Relaxed structures from a DFT study of an adlayer of CH on Pt(111)

They can include metastable forms and reference structures, such as a clean host or a free molecule. Learned potentials proposed many of the starting structures, and made any amorphous part.

A slab (C17H17Pt76), relaxed in rev-vdW-DF2 with the first 38 atoms held:
110
Lattice="12.1874 0 0 -6.0937 10.5546 0 0 0 22.5" pbc="T T F"
Pt 0 0 6
Pt 4.811 0.555 6
Pt 9.622 1.111 6
Pt 2.245 1.667 6
Pt 7.056 2.222 6
Pt -0.321 2.777 6
Pt 4.49 3.333 6
Pt 9.301 3.889 6
Pt 1.924 4.444 6
Pt 6.735 5 6
Pt -0.641 5.555 6
Pt 4.169 6.111 6
Pt -3.207 6.666 6
Pt 1.604 7.222 6
Pt 6.414 7.777 6
Pt -0.962 8.333 6
Pt 3.849 8.888 6
Pt -3.528 9.444 6
Pt 1.283 9.999 6
Pt 3.207 0.37 8.283
Pt 8.018 0.926 8.283
Pt 0.641 1.481 8.283
Pt 5.452 2.037 8.283
Pt 10.263 2.592 8.283
Pt 2.886 3.148 8.283
Pt 7.697 3.703 8.283
Pt 0.321 4.259 8.283
Pt 5.132 4.814 8.283
Pt -2.245 5.37 8.283
Pt 2.566 5.925 8.283
Pt 7.377 6.481 8.283
Pt 0 7.036 8.283
Pt 4.811 7.592 8.283
Pt -2.566 8.147 8.283
Pt 2.245 8.703 8.283
Pt -5.132 9.258 8.283
Pt -0.321 9.814 8.283
Pt 4.49 10.369 8.283
Pt 5.779 6.3 10.541
Pt 1.609 0.195 10.624
Pt 6.418 0.742 10.632
Pt 11.233 1.306 10.616
Pt 3.843 1.823 10.575
Pt 8.67 2.411 10.623
Pt 1.286 2.968 10.617
Pt 6.103 3.506 10.56
Pt -1.273 4.073 10.617
Pt 3.523 4.624 10.557
Pt 8.361 5.181 10.558
Pt 0.965 5.742 10.626
Pt -1.562 6.858 10.578
Pt 3.196 7.418 10.561
Pt -4.149 7.977 10.559
Pt 0.647 8.526 10.633
Pt 5.456 9.096 10.558
Pt -1.912 9.63 10.63
Pt 2.871 10.215 10.576
Pt 4.53 3.418 12.844
Pt -3.292 6.66 12.839
Pt 3.904 8.818 12.84
Pt 6.702 5.048 12.886
Pt 4.23 6.123 12.888
Pt 6.398 7.726 12.881
Pt 4.825 0.596 13.028
Pt 9.642 1.069 13.025
Pt 2.281 1.706 13.025
Pt 7.062 2.257 13.035
Pt -0.316 2.78 12.994
Pt 9.259 3.898 13.017
Pt 1.956 4.483 13.015
Pt -0.686 5.567 13.031
Pt 1.633 7.207 13.04
Pt -0.995 8.327 13.03
Pt -3.553 9.432 13.035
Pt 1.315 9.975 13.031
Pt 6.115 10.515 13.017
C 0.651 1.474 14.135
C 5.415 2.157 14.119
C 10.257 2.595 14.135
C 2.999 3.213 14.114
C 7.613 3.821 14.143
C 0.33 4.27 14.136
C -2.353 5.438 14.115
C 2.711 5.944 14.145
C 5.778 6.302 14.143
C -2.645 8.055 14.118
C 2.372 8.683 14.12
C -5.184 9.127 14.141
C -0.317 9.819 14.149
C 4.491 10.246 14.112
C 3.21 0.371 14.16
C 8.021 0.932 14.161
C 0.004 7.041 14.165
H 0.642 1.48 15.235
H 5.368 2.199 15.217
H 10.265 2.601 15.235
H 3.056 3.215 15.212
H 7.598 3.856 15.242
H 0.333 4.257 15.236
H -2.387 5.49 15.213
H 2.75 5.937 15.243
H 5.778 6.306 15.242
H -2.661 7.991 15.215
H 2.437 8.701 15.218
H -5.207 9.094 15.24
H -0.318 9.82 15.249
H 4.463 10.194 15.21
H 3.209 0.373 15.26
H 8.025 0.933 15.261
H 0 7.04 15.264

A slab (C17H17Pt76), relaxed in rev-vdW-DF2 with the first 38 atoms held:
110
Lattice="12.1874 0 0 -6.0937 10.5546 0 0 0 22.5" pbc="T T F"
Pt 0 0 6
Pt 4.811 0.555 6
Pt 9.622 1.111 6
Pt 2.245 1.667 6
Pt 7.056 2.222 6
Pt -0.321 2.777 6
Pt 4.49 3.333 6
Pt 9.301 3.889 6
Pt 1.924 4.444 6
Pt 6.735 5 6
Pt -0.641 5.555 6
Pt 4.169 6.111 6
Pt -3.207 6.666 6
Pt 1.604 7.222 6
Pt 6.414 7.777 6
Pt -0.962 8.333 6
Pt 3.849 8.888 6
Pt -3.528 9.444 6
Pt 1.283 9.999 6
Pt 3.207 0.37 8.283
Pt 8.018 0.926 8.283
Pt 0.641 1.481 8.283
Pt 5.452 2.037 8.283
Pt 10.263 2.592 8.283
Pt 2.886 3.148 8.283
Pt 7.697 3.703 8.283
Pt 0.321 4.259 8.283
Pt 5.132 4.814 8.283
Pt -2.245 5.37 8.283
Pt 2.566 5.925 8.283
Pt 7.377 6.481 8.283
Pt 0 7.036 8.283
Pt 4.811 7.592 8.283
Pt -2.566 8.147 8.283
Pt 2.245 8.703 8.283
Pt -5.132 9.258 8.283
Pt -0.321 9.814 8.283
Pt 4.49 10.369 8.283
Pt -1.586 6.884 10.549
Pt 1.61 0.188 10.61
Pt 6.421 0.738 10.613
Pt 11.216 1.273 10.586
Pt 3.853 1.85 10.615
Pt 8.662 2.404 10.611
Pt 1.291 2.965 10.559
Pt 6.087 3.487 10.59
Pt -1.28 4.075 10.562
Pt 3.564 4.634 10.583
Pt 8.34 5.185 10.567
Pt 0.969 5.746 10.569
Pt 5.78 6.301 10.569
Pt 3.21 7.414 10.612
Pt -4.166 7.97 10.569
Pt 0.647 8.527 10.622
Pt 5.44 9.095 10.587
Pt -1.914 9.635 10.625
Pt 2.884 10.187 10.628
Pt -0.295 2.832 12.857
Pt 1.852 4.446 12.857
Pt 6.749 5.065 12.872
Pt -0.637 5.503 12.883
Pt -3.247 6.635 12.881
Pt 6.455 7.724 12.855
Pt 4.819 0.554 12.995
Pt 9.66 1.14 13.05
Pt 2.249 1.681 12.97
Pt 7.054 2.275 13.03
Pt 9.304 3.899 12.97
Pt 4.144 6.103 13.016
Pt 1.586 7.211 12.992
Pt 3.89 8.875 13.036
Pt -3.522 9.417 12.993
Pt 1.292 10.003 12.979
Pt 0.03 0.002 13.073
Pt 4.471 3.374 13.09
Pt -0.988 8.264 13.115
C 3.195 0.369 14.119
C 8.018 0.941 14.139
C 0.627 1.587 14.11
C 10.357 2.667 14.112
C 2.781 3.213 14.118
C 7.684 3.821 14.11
C 5.221 4.879 14.141
C -2.233 5.399 14.077
C 2.501 5.853 14.107
C 4.917 7.558 14.114
C 2.248 8.693 14.13
C -5.131 9.146 14.116
C -0.311 9.806 14.147
C 5.447 2.037 14.169
C 0 6.897 14.152
C -2.661 8.05 14.152
C 4.504 10.37 14.192
H 3.187 0.379 15.218
H 7.995 0.912 15.238
H 0.618 1.657 15.207
H 10.405 2.701 15.209
H 2.71 3.229 15.215
H 7.676 3.862 15.208
H 5.285 4.911 15.237
H -2.217 5.437 15.175
H 2.479 5.809 15.204
H 0.024 6.822 15.247
H 4.978 7.562 15.211
H -2.731 8.014 15.248
H 2.221 8.7 15.23
H -5.136 9.076 15.213
H -0.28 9.863 15.245
H 5.46 1.994 15.267
H 4.485 10.362 15.291

A slab (C19H19Pt76), relaxed in rev-vdW-DF2 with the first 38 atoms held:
114
Lattice="12.1874 0 0 -6.0937 10.5546 0 0 0 22.5" pbc="T T F"
Pt 0 0 6
Pt 4.811 0.555 6
Pt 9.622 1.111 6
Pt 2.245 1.667 6
Pt 7.056 2.222 6
Pt -0.321 2.777 6
Pt 4.49 3.333 6
Pt 9.301 3.889 6
Pt 1.924 4.444 6
Pt 6.735 5 6
Pt -0.641 5.555 6
Pt 4.169 6.111 6
Pt -3.207 6.666 6
Pt 1.604 7.222 6
Pt 6.414 7.777 6
Pt -0.962 8.333 6
Pt 3.849 8.888 6
Pt -3.528 9.444 6
Pt 1.283 9.999 6
Pt 3.207 0.37 8.283
Pt 8.018 0.926 8.283
Pt 0.641 1.481 8.283
Pt 5.452 2.037 8.283
Pt 10.263 2.592 8.283
Pt 2.886 3.148 8.283
Pt 7.697 3.703 8.283
Pt 0.321 4.259 8.283
Pt 5.132 4.814 8.283
Pt -2.245 5.37 8.283
Pt 2.566 5.925 8.283
Pt 7.377 6.481 8.283
Pt 0 7.036 8.283
Pt 4.811 7.592 8.283
Pt -2.566 8.147 8.283
Pt 2.245 8.703 8.283
Pt -5.132 9.258 8.283
Pt -0.321 9.814 8.283
Pt 4.49 10.369 8.283
Pt 1.603 0.187 10.59
Pt 6.414 0.742 10.59
Pt 11.225 1.298 10.59
Pt 3.848 1.854 10.59
Pt 8.659 2.409 10.59
Pt 1.282 2.965 10.59
Pt 6.093 3.52 10.59
Pt -1.283 4.076 10.59
Pt 3.528 4.631 10.59
Pt 8.338 5.186 10.59
Pt 0.962 5.742 10.59
Pt 5.772 6.298 10.59
Pt -1.604 6.853 10.59
Pt 3.207 7.409 10.59
Pt -4.17 7.964 10.59
Pt 0.641 8.52 10.59
Pt 5.452 9.075 10.59
Pt -1.925 9.631 10.59
Pt 2.886 10.186 10.59
Pt 0 0 12.965
Pt 4.811 0.555 12.966
Pt 9.621 1.111 12.966
Pt 2.244 1.666 12.966
Pt 7.056 2.222 12.966
Pt -0.321 2.777 12.966
Pt 4.49 3.333 12.967
Pt 9.301 3.888 12.966
Pt 1.924 4.444 12.967
Pt 6.735 4.999 12.965
Pt -0.642 5.555 12.966
Pt 4.169 6.111 12.966
Pt -3.208 6.666 12.967
Pt 1.603 7.221 12.967
Pt 6.414 7.777 12.967
Pt -0.963 8.332 12.966
Pt 3.849 8.888 12.967
Pt -3.528 9.443 12.966
Pt 1.283 9.999 12.966
C 3.207 0.369 14.112
C 8.018 0.925 14.112
C 0.641 1.48 14.113
C 5.452 2.035 14.112
C 10.263 2.591 14.112
C 2.886 3.147 14.112
C 7.697 3.702 14.112
C 0.321 4.258 14.112
C 5.132 4.814 14.112
C -2.245 5.369 14.113
C 2.566 5.925 14.113
C 7.376 6.479 14.112
C 0 7.035 14.113
C 4.811 7.591 14.113
C -2.566 8.146 14.113
C 2.245 8.702 14.113
C -5.132 9.258 14.112
C -0.321 9.813 14.112
C 4.49 10.369 14.112
H 3.208 0.371 15.211
H 8.018 0.926 15.212
H 0.641 1.481 15.212
H 5.453 2.036 15.212
H 10.263 2.593 15.212
H 2.886 3.147 15.211
H 7.697 3.704 15.211
H 0.32 4.259 15.211
H 5.133 4.815 15.212
H -2.245 5.37 15.212
H 2.566 5.926 15.212
H 7.376 6.48 15.212
H -0.001 7.037 15.212
H 4.811 7.592 15.212
H -2.566 8.148 15.212
H 2.245 8.704 15.212
H -5.132 9.26 15.212
H -0.321 9.815 15.211
H 4.491 10.37 15.211

A slab (C19H19Pt76), relaxed in rev-vdW-DF2 with the first 38 atoms held:
114
Lattice="12.1874 0 0 -6.0937 10.5546 0 0 0 22.5" pbc="T T F"
Pt 0 0 6
Pt 4.811 0.555 6
Pt 9.622 1.111 6
Pt 2.245 1.667 6
Pt 7.056 2.222 6
Pt -0.321 2.777 6
Pt 4.49 3.333 6
Pt 9.301 3.889 6
Pt 1.924 4.444 6
Pt 6.735 5 6
Pt -0.641 5.555 6
Pt 4.169 6.111 6
Pt -3.207 6.666 6
Pt 1.604 7.222 6
Pt 6.414 7.777 6
Pt -0.962 8.333 6
Pt 3.849 8.888 6
Pt -3.528 9.444 6
Pt 1.283 9.999 6
Pt 3.207 0.37 8.283
Pt 8.018 0.926 8.283
Pt 0.641 1.481 8.283
Pt 5.452 2.037 8.283
Pt 10.263 2.592 8.283
Pt 2.886 3.148 8.283
Pt 7.697 3.703 8.283
Pt 0.321 4.259 8.283
Pt 5.132 4.814 8.283
Pt -2.245 5.37 8.283
Pt 2.566 5.925 8.283
Pt 7.377 6.481 8.283
Pt 0 7.036 8.283
Pt 4.811 7.592 8.283
Pt -2.566 8.147 8.283
Pt 2.245 8.703 8.283
Pt -5.132 9.258 8.283
Pt -0.321 9.814 8.283
Pt 4.49 10.369 8.283
Pt 1.61 0.188 10.584
Pt 6.42 0.744 10.584
Pt 11.231 1.3 10.584
Pt 3.855 1.855 10.584
Pt 8.665 2.41 10.584
Pt 1.289 2.966 10.584
Pt 6.1 3.522 10.584
Pt -1.277 4.077 10.584
Pt 3.534 4.633 10.584
Pt 8.345 5.188 10.584
Pt 0.968 5.744 10.584
Pt 5.779 6.299 10.584
Pt -1.598 6.854 10.584
Pt 3.213 7.41 10.584
Pt -4.163 7.965 10.584
Pt 0.647 8.521 10.584
Pt 5.458 9.077 10.584
Pt -1.918 9.632 10.584
Pt 2.892 10.188 10.584
Pt 0.002 0.006 12.979
Pt 4.813 0.562 12.979
Pt 9.624 1.117 12.979
Pt 2.247 1.673 12.979
Pt 7.058 2.228 12.979
Pt -0.319 2.784 12.979
Pt 4.492 3.339 12.979
Pt 9.303 3.895 12.979
Pt 1.926 4.45 12.979
Pt 6.737 5.006 12.979
Pt -0.639 5.561 12.979
Pt 4.171 6.117 12.979
Pt -3.205 6.672 12.979
Pt 1.606 7.228 12.979
Pt 6.417 7.783 12.979
Pt -0.96 8.339 12.979
Pt 3.851 8.894 12.979
Pt -3.526 9.45 12.979
Pt 1.285 10.005 12.979
C 1.606 0.192 14.129
C 6.417 0.747 14.13
C 11.227 1.302 14.129
C 3.851 1.858 14.13
C 8.662 2.414 14.13
C 1.285 2.969 14.129
C 6.096 3.525 14.13
C -1.281 4.08 14.13
C 3.53 4.636 14.129
C 8.341 5.191 14.13
C 0.964 5.747 14.13
C 5.775 6.302 14.13
C -1.601 6.858 14.13
C 3.209 7.413 14.13
C -4.167 7.969 14.129
C 0.643 8.524 14.13
C 5.454 9.08 14.129
C -1.922 9.635 14.129
C 2.889 10.191 14.13
H 1.606 0.192 15.229
H 6.417 0.747 15.23
H 11.228 1.303 15.229
H 3.851 1.858 15.229
H 8.662 2.414 15.23
H 1.286 2.969 15.229
H 6.096 3.525 15.23
H -1.28 4.08 15.229
H 3.53 4.636 15.229
H 8.341 5.191 15.23
H 0.965 5.747 15.229
H 5.776 6.302 15.229
H -1.601 6.858 15.229
H 3.21 7.414 15.229
H -4.167 7.969 15.229
H 0.644 8.524 15.229
H 5.455 9.08 15.229
H -1.922 9.635 15.229
H 2.889 10.191 15.229
